Relaxed surfaces of Pt13Zr4Au3 (Pmm2)

Miller indices refer to the conventional cell with roughly a = 4.0 Å, b = 4.0 Å, c = 20.3 Å. A slab's termination, or an adsorbate's site, needn't be the most stable one. Unless it was free, the lattice is the bulk crystal's, which may come from another functional.

A (001) slab (3 Au, 13 Pt and 4 Zr atoms), relaxed in r2SCAN with the first 8 atoms held:
20
Lattice="4.0188 0 0 0 4.044 0 0 0 33.1242" pbc="T T F"
Zr 0 0 13.575
Pt 2.009 2.022 13.572
Pt 2.009 0 15.571
Pt 0 2.022 15.571
Zr 0 0 17.604
Pt 2.009 2.022 17.57
Pt 2.009 0 19.568
Pt 0 2.022 19.568
Au 0 2.022 7.467
Pt 2.009 0 7.662
Zr 0 0 9.508
Pt 2.009 2.022 9.606
Pt 2.009 0 11.579
Pt 0 2.022 11.573
Pt 2.009 2.022 21.574
Zr 0 0 21.659
Pt 2.009 0 23.524
Pt 0 2.022 23.523
Au 2.009 2.022 25.52
Au 0 0 25.666

A (001) slab (3 Au, 13 Pt and 4 Zr atoms), relaxed in RPBE with the first 12 atoms held:
20
Lattice="4.0683 0 0 0 4.0942 0 0 0 33.352" pbc="T T F"
Pt 2.034 0 11.624
Pt 0 2.047 11.616
Zr 0 0 13.649
Pt 2.034 2.047 13.646
Pt 2.034 0 15.668
Pt 0 2.047 15.667
Zr 0 0 17.725
Pt 2.034 2.047 17.689
Pt 2.034 0 19.709
Pt 0 2.047 19.709
Pt 2.034 2.047 21.741
Zr 0 0 21.828
Au 0 2.047 7.444
Pt 2.034 0 7.662
Zr 0 0 9.528
Pt 2.034 2.047 9.63
Pt 2.034 0 23.71
Pt 0 2.047 23.709
Au 2.034 2.047 25.747
Au 0 0 25.905

A (001) slab with H added as an adsorbate (6 Au, 1 H, 26 Pt and 8 Zr atoms), relaxed in RPBE with the first 32 atoms held:
41
Lattice="4.0683 4.0942 0 -4.0683 4.0942 0 0 0 33.352" pbc="T T F"
Au 0 0 6.197
Au 0 4.094 6.197
Au -2.034 2.047 6.355
Au 2.034 2.047 6.355
Pt 0 2.047 8.393
Pt -2.034 4.094 8.392
Pt 2.034 4.094 8.392
Pt 0 6.141 8.393
Zr 0 0 10.274
Zr 0 4.094 10.274
Pt -2.034 2.047 10.361
Pt 2.034 2.047 10.361
Pt 0 2.047 12.393
Pt -2.034 4.094 12.393
Pt 2.034 4.094 12.393
Pt 0 6.141 12.393
Zr 0 0 14.377
Pt -2.034 2.047 14.413
Pt 2.034 2.047 14.413
Zr 0 4.094 14.377
Pt 0 2.047 16.435
Pt -2.034 4.094 16.434
Pt 2.034 4.094 16.434
Pt 0 6.141 16.435
Zr 0 0 18.453
Pt -2.034 2.047 18.456
Pt 2.034 2.047 18.456
Zr 0 4.094 18.453
Pt 0 2.047 20.486
Pt -2.034 4.094 20.478
Pt 2.034 4.094 20.478
Pt 0 6.141 20.486
Pt -2.008 2.027 22.454
Pt 2.01 2.085 22.478
Zr -4.046 4.08 22.576
Zr 0.01 4.106 22.572
Pt -1.977 4.076 24.422
Pt 2.161 4.07 24.526
Au 0.137 2.017 24.7
Au 0.062 6.14 24.669
H 2.917 5.165 25.635

A (001) slab with H added as an adsorbate (6 Au, 1 H, 26 Pt and 8 Zr atoms), relaxed in RPBE with the first 32 atoms held:
41
Lattice="4.0683 4.0942 0 -4.0683 4.0942 0 0 0 33.352" pbc="T T F"
Au 0 0 6.197
Au 0 4.094 6.197
Au -2.034 2.047 6.355
Au 2.034 2.047 6.355
Pt 0 2.047 8.393
Pt -2.034 4.094 8.392
Pt 2.034 4.094 8.392
Pt 0 6.141 8.393
Zr 0 0 10.274
Zr 0 4.094 10.274
Pt -2.034 2.047 10.361
Pt 2.034 2.047 10.361
Pt 0 2.047 12.393
Pt -2.034 4.094 12.393
Pt 2.034 4.094 12.393
Pt 0 6.141 12.393
Zr 0 0 14.377
Pt -2.034 2.047 14.413
Pt 2.034 2.047 14.413
Zr 0 4.094 14.377
Pt 0 2.047 16.435
Pt -2.034 4.094 16.434
Pt 2.034 4.094 16.434
Pt 0 6.141 16.435
Zr 0 0 18.453
Pt -2.034 2.047 18.456
Pt 2.034 2.047 18.456
Zr 0 4.094 18.453
Pt 0 2.047 20.486
Pt -2.034 4.094 20.478
Pt 2.034 4.094 20.478
Pt 0 6.141 20.486
Pt -2.034 2.083 22.46
Pt -2.034 6.072 22.462
Zr 0.022 4.098 22.592
Zr 4.046 4.098 22.592
Pt 2.034 4.08 24.449
Pt -2.034 4.17 24.544
Au -0.022 2.07 24.661
Au 0.022 6.164 24.661
H -2.034 3.517 26.011

A (001) slab with H added as an adsorbate (6 Au, 1 H, 26 Pt and 8 Zr atoms), relaxed in RPBE with the first 32 atoms held:
41
Lattice="4.0683 4.0942 0 -4.0683 4.0942 0 0 0 33.352" pbc="T T F"
Au 0 0 6.197
Au 0 4.094 6.197
Au -2.034 2.047 6.355
Au 2.034 2.047 6.355
Pt 0 2.047 8.393
Pt -2.034 4.094 8.392
Pt 2.034 4.094 8.392
Pt 0 6.141 8.393
Zr 0 0 10.274
Zr 0 4.094 10.274
Pt -2.034 2.047 10.361
Pt 2.034 2.047 10.361
Pt 0 2.047 12.393
Pt -2.034 4.094 12.393
Pt 2.034 4.094 12.393
Pt 0 6.141 12.393
Zr 0 0 14.377
Pt -2.034 2.047 14.413
Pt 2.034 2.047 14.413
Zr 0 4.094 14.377
Pt 0 2.047 16.435
Pt -2.034 4.094 16.434
Pt 2.034 4.094 16.434
Pt 0 6.141 16.435
Zr 0 0 18.453
Pt -2.034 2.047 18.456
Pt 2.034 2.047 18.456
Zr 0 4.094 18.453
Pt 0 2.047 20.486
Pt -2.034 4.094 20.478
Pt 2.034 4.094 20.478
Pt 0 6.141 20.486
Pt -2.035 2.112 22.462
Pt -2.035 6.076 22.462
Zr 0.034 4.094 22.594
Zr 4.031 4.094 22.595
Pt -2.042 4.094 24.546
Pt 2.031 4.094 24.453
Au -0.005 2.047 24.658
Au -0.005 6.142 24.658
H -2.055 4.094 26.147

A (001) slab with OH added as an adsorbate (6 Au, 1 H, 1 O, 26 Pt and 8 Zr atoms), relaxed in RPBE with the first 32 atoms held:
42
Lattice="4.0683 4.0942 0 -4.0683 4.0942 0 0 0 33.352" pbc="T T F"
Au 0 0 6.197
Au 0 4.094 6.197
Au -2.034 2.047 6.355
Au 2.034 2.047 6.355
Pt 0 2.047 8.393
Pt -2.034 4.094 8.392
Pt 2.034 4.094 8.392
Pt 0 6.141 8.393
Zr 0 0 10.274
Zr 0 4.094 10.274
Pt -2.034 2.047 10.361
Pt 2.034 2.047 10.361
Pt 0 2.047 12.393
Pt -2.034 4.094 12.393
Pt 2.034 4.094 12.393
Pt 0 6.141 12.393
Zr 0 0 14.377
Pt -2.034 2.047 14.413
Pt 2.034 2.047 14.413
Zr 0 4.094 14.377
Pt 0 2.047 16.435
Pt -2.034 4.094 16.434
Pt 2.034 4.094 16.434
Pt 0 6.141 16.435
Zr 0 0 18.453
Pt -2.034 2.047 18.456
Pt 2.034 2.047 18.456
Zr 0 4.094 18.453
Pt 0 2.047 20.486
Pt -2.034 4.094 20.478
Pt 2.034 4.094 20.478
Pt 0 6.141 20.486
Zr -0.013 0.023 22.55
Pt -2.062 2.074 22.47
Pt -2.003 6.09 22.51
Zr -0.026 4.103 22.575
Pt 1.986 4.122 24.396
Pt -2.141 4.14 24.517
Au -0.045 2.071 24.608
Au -0.124 6.171 24.654
O -2.884 3.055 26.276
H -2.232 2.348 26.44

A (001) slab with OH added as an adsorbate (6 Au, 1 H, 1 O, 26 Pt and 8 Zr atoms), relaxed in RPBE with the first 32 atoms held:
42
Lattice="4.0683 4.0942 0 -4.0683 4.0942 0 0 0 33.352" pbc="T T F"
Au 0 0 6.197
Au 0 4.094 6.197
Au -2.034 2.047 6.355
Au 2.034 2.047 6.355
Pt 0 2.047 8.393
Pt -2.034 4.094 8.392
Pt 2.034 4.094 8.392
Pt 0 6.141 8.393
Zr 0 0 10.274
Zr 0 4.094 10.274
Pt -2.034 2.047 10.361
Pt 2.034 2.047 10.361
Pt 0 2.047 12.393
Pt -2.034 4.094 12.393
Pt 2.034 4.094 12.393
Pt 0 6.141 12.393
Zr 0 0 14.377
Pt -2.034 2.047 14.413
Pt 2.034 2.047 14.413
Zr 0 4.094 14.377
Pt 0 2.047 16.435
Pt -2.034 4.094 16.434
Pt 2.034 4.094 16.434
Pt 0 6.141 16.435
Zr 0 0 18.453
Pt -2.034 2.047 18.456
Pt 2.034 2.047 18.456
Zr 0 4.094 18.453
Pt 0 2.047 20.486
Pt -2.034 4.094 20.478
Pt 2.034 4.094 20.478
Pt 0 6.141 20.486
Pt -2.034 2.075 22.478
Pt -2.034 6.086 22.484
Zr 0.016 0.018 22.577
Zr -0.016 4.112 22.577
Pt 2.034 4.092 24.411
Au -0.021 2.076 24.605
Pt -2.034 4.183 24.562
Au 0.021 6.17 24.605
O -2.034 3.409 26.483
H -2.034 4.178 27.082
